Relaxed structures: P63/mmc MoSe2(0001) on F-43m GaN(110)

6 cells of MoSe2(0001) on 4 of GaN(110), with [11-20] along [1-10]; the film is strained by +4.6% and −3.9% in the plane and +0.3% along its normal. The learned potential PET-MAD placed the film on the substrate, for up to three pairs of terminations. DFT then relaxed up to 6 Å on each side of the interface, with the rest of the substrate held and the rest of the film rigid, and the same atoms of each slab alone.

The interface (48 Ga, 24 Mo, 48 N and 48 Se atoms), relaxed in r2SCAN+rVV10:
168
Lattice="3.1795 0 0 0 17.9861 0 0 0 57.6" pbc="T T F"
N 0.003 3.362 7.042
N 0.003 7.858 7.042
N 0.003 12.355 7.042
N 0.003 16.851 7.042
Ga 1.592 2.466 7.27
Ga 1.592 6.962 7.27
Ga 1.592 11.459 7.27
Ga 1.592 15.955 7.27
Ga 0.002 0.015 8.6
N 1.591 1.116 8.64
Ga 0.002 4.512 8.6
N 1.591 5.612 8.64
Ga 0.002 9.008 8.6
N 1.591 10.109 8.64
Ga 0.002 13.505 8.6
N 1.591 14.605 8.64
N 0.001 3.382 10.225
N 0.001 7.878 10.225
N 0.001 12.375 10.225
N 0.001 16.872 10.225
Ga 1.591 2.258 10.252
Ga 1.591 6.754 10.252
Ga 1.591 11.251 10.252
Ga 1.591 15.747 10.252
Ga 0 0 11.818
N 1.59 1.124 11.818
Ga 0 4.497 11.818
N 1.59 5.621 11.818
Ga 0 8.993 11.818
N 1.59 10.117 11.818
Ga 0 13.49 11.818
N 1.59 14.614 11.818
Ga 1.59 2.248 13.408
N 0 3.372 13.408
Ga 1.59 6.745 13.408
N 0 7.869 13.408
Ga 1.59 11.241 13.408
N 0 12.365 13.408
Ga 1.59 15.738 13.408
N 0 16.862 13.408
Ga 0 0 14.997
N 1.59 1.124 14.997
Ga 0 4.497 14.997
N 1.59 5.621 14.997
Ga 0 8.993 14.997
N 1.59 10.117 14.997
Ga 0 13.49 14.997
N 1.59 14.614 14.997
Ga 1.59 2.248 16.587
N 0 3.372 16.587
Ga 1.59 6.745 16.587
N 0 7.869 16.587
Ga 1.59 11.241 16.587
N 0 12.365 16.587
Ga 1.59 15.738 16.587
N 0 16.862 16.587
Ga 0 0 18.177
N 1.59 1.124 18.177
Ga 0 4.497 18.177
N 1.59 5.621 18.177
Ga 0 8.993 18.177
N 1.59 10.117 18.177
Ga 0 13.49 18.177
N 1.59 14.614 18.177
Ga 1.59 2.247 19.765
N 3.179 3.371 19.763
Ga 1.588 6.743 19.767
N 3.178 7.865 19.761
Ga 1.588 11.241 19.764
N 3.178 12.365 19.763
Ga 1.59 15.736 19.767
N 0 16.858 19.762
Ga 0.005 0 21.338
N 1.594 1.124 21.345
Ga 0 4.508 21.336
Ga 3.172 8.994 21.335
N 1.582 10.117 21.343
Ga 3.176 13.502 21.337
N 1.587 5.629 21.352
N 1.589 14.623 21.353
N 0.015 3.362 22.939
N 3.159 12.354 22.938
Ga 1.609 2.265 22.96
Ga 1.57 6.749 22.988
N 3.158 7.854 22.951
Ga 1.565 11.258 22.958
Ga 1.605 15.74 22.991
N 0.017 16.846 22.955
Ga 0.046 0.215 24.326
Ga 3.127 9.208 24.322
Ga 3.167 4.678 24.35
Ga 0.006 13.666 24.354
N 1.639 1.128 24.515
N 1.579 5.594 24.535
N 1.535 10.12 24.513
N 1.595 14.582 24.535
Se 2.353 3.743 27.416
Se 0.749 6.771 27.437
Se 0.732 12.736 27.412
Se 2.336 15.767 27.434
Se 0.711 0.714 27.477
Se 2.375 9.706 27.48
Mo 0.751 2.711 29.074
Mo 2.34 5.724 29.074
Mo 0.776 8.705 29.137
Mo 2.335 11.705 29.071
Mo 0.746 14.718 29.07
Mo 2.31 17.699 29.135
Se 2.342 3.744 30.718
Se 0.753 6.719 30.749
Se 0.744 12.739 30.715
Se 2.333 15.712 30.746
Se 0.724 0.762 30.77
Se 2.362 9.757 30.77
Se 0.737 2.689 33.936
Se 2.327 5.687 33.936
Se 0.737 8.684 33.936
Se 2.327 11.682 33.936
Se 0.737 14.68 33.936
Se 2.327 17.677 33.936
Mo 0.737 0.719 35.593
Mo 2.327 3.716 35.593
Mo 0.737 6.714 35.593
Mo 2.327 9.712 35.593
Mo 0.737 12.709 35.593
Mo 2.327 15.707 35.593
Se 0.736 2.689 37.251
Se 2.326 5.687 37.251
Se 0.736 8.684 37.251
Se 2.326 11.682 37.251
Se 0.736 14.68 37.251
Se 2.326 17.677 37.251
Se 0.734 0.714 40.511
Se 2.323 3.712 40.511
Se 0.734 6.709 40.511
Se 2.323 9.707 40.511
Se 0.734 12.704 40.511
Se 2.323 15.702 40.511
Mo 0.733 2.684 42.167
Mo 2.323 5.681 42.167
Mo 0.733 8.679 42.167
Mo 2.323 11.677 42.167
Mo 0.733 14.674 42.167
Mo 2.323 17.672 42.167
Se 0.735 0.715 43.823
Se 2.325 3.712 43.823
Se 0.735 6.71 43.823
Se 2.325 9.708 43.823
Se 0.735 12.705 43.823
Se 2.325 15.703 43.823
Se 0.737 2.659 47.144
Se 2.327 5.656 47.144
Se 0.737 8.654 47.144
Se 2.327 11.652 47.144
Se 0.737 14.649 47.144
Se 2.327 17.647 47.144
Mo 0.737 0.689 48.792
Mo 2.326 3.686 48.792
Mo 0.737 6.684 48.792
Mo 2.326 9.682 48.792
Mo 0.737 12.68 48.792
Mo 2.326 15.677 48.792
Se 0.738 2.659 50.444
Se 2.328 5.657 50.444
Se 0.738 8.654 50.444
Se 2.328 11.652 50.444
Se 0.738 14.65 50.444
Se 2.328 17.647 50.444

The strained slab of P63/mmc MoSe2(0001) alone (24 Mo and 48 Se atoms), relaxed in r2SCAN+rVV10:
72
Lattice="3.1795 0 0 0 17.9861 0 0 0 38.4" pbc="T T F"
Se 0.737 0.744 7.661
Se 2.329 3.742 7.662
Se 0.742 6.74 7.662
Se 2.332 9.739 7.662
Se 0.741 12.736 7.662
Se 2.328 15.733 7.661
Mo 0.739 2.716 9.312
Mo 2.332 5.714 9.312
Mo 0.743 8.713 9.312
Mo 2.331 11.711 9.312
Mo 0.739 14.709 9.312
Mo 2.327 17.705 9.312
Se 0.738 0.744 10.964
Se 2.329 3.742 10.963
Se 0.742 6.74 10.963
Se 2.332 9.739 10.963
Se 0.741 12.737 10.964
Se 2.328 15.733 10.964
Se 0.74 2.667 14.262
Se 2.33 5.665 14.262
Se 0.74 8.662 14.262
Se 2.33 11.66 14.262
Se 0.74 14.658 14.262
Se 2.33 17.655 14.262
Mo 0.74 0.697 15.92
Mo 2.33 3.694 15.92
Mo 0.74 6.692 15.92
Mo 2.33 9.69 15.92
Mo 0.74 12.687 15.92
Mo 2.33 15.685 15.92
Se 0.74 2.667 17.578
Se 2.329 5.665 17.578
Se 0.74 8.662 17.578
Se 2.329 11.66 17.578
Se 0.74 14.658 17.578
Se 2.329 17.655 17.578
Se 0.737 0.692 20.838
Se 2.326 3.689 20.838
Se 0.737 6.687 20.838
Se 2.326 9.685 20.838
Se 0.737 12.682 20.838
Se 2.326 15.68 20.838
Mo 0.737 2.662 22.494
Mo 2.326 5.659 22.494
Mo 0.737 8.657 22.494
Mo 2.326 11.655 22.494
Mo 0.737 14.652 22.494
Mo 2.326 17.65 22.494
Se 0.738 0.693 24.15
Se 2.328 3.69 24.15
Se 0.738 6.688 24.15
Se 2.328 9.686 24.15
Se 0.738 12.683 24.15
Se 2.328 15.681 24.15
Se 0.74 2.636 27.47
Se 2.33 5.634 27.47
Se 0.74 8.632 27.47
Se 2.33 11.63 27.47
Se 0.74 14.627 27.47
Se 2.33 17.625 27.47
Mo 0.74 0.667 29.118
Mo 2.33 3.664 29.118
Mo 0.74 6.662 29.118
Mo 2.33 9.66 29.118
Mo 0.74 12.657 29.118
Mo 2.33 15.655 29.118
Se 0.741 2.637 30.771
Se 2.331 5.635 30.771
Se 0.741 8.632 30.771
Se 2.331 11.63 30.771
Se 0.741 14.627 30.771
Se 2.331 17.625 30.771
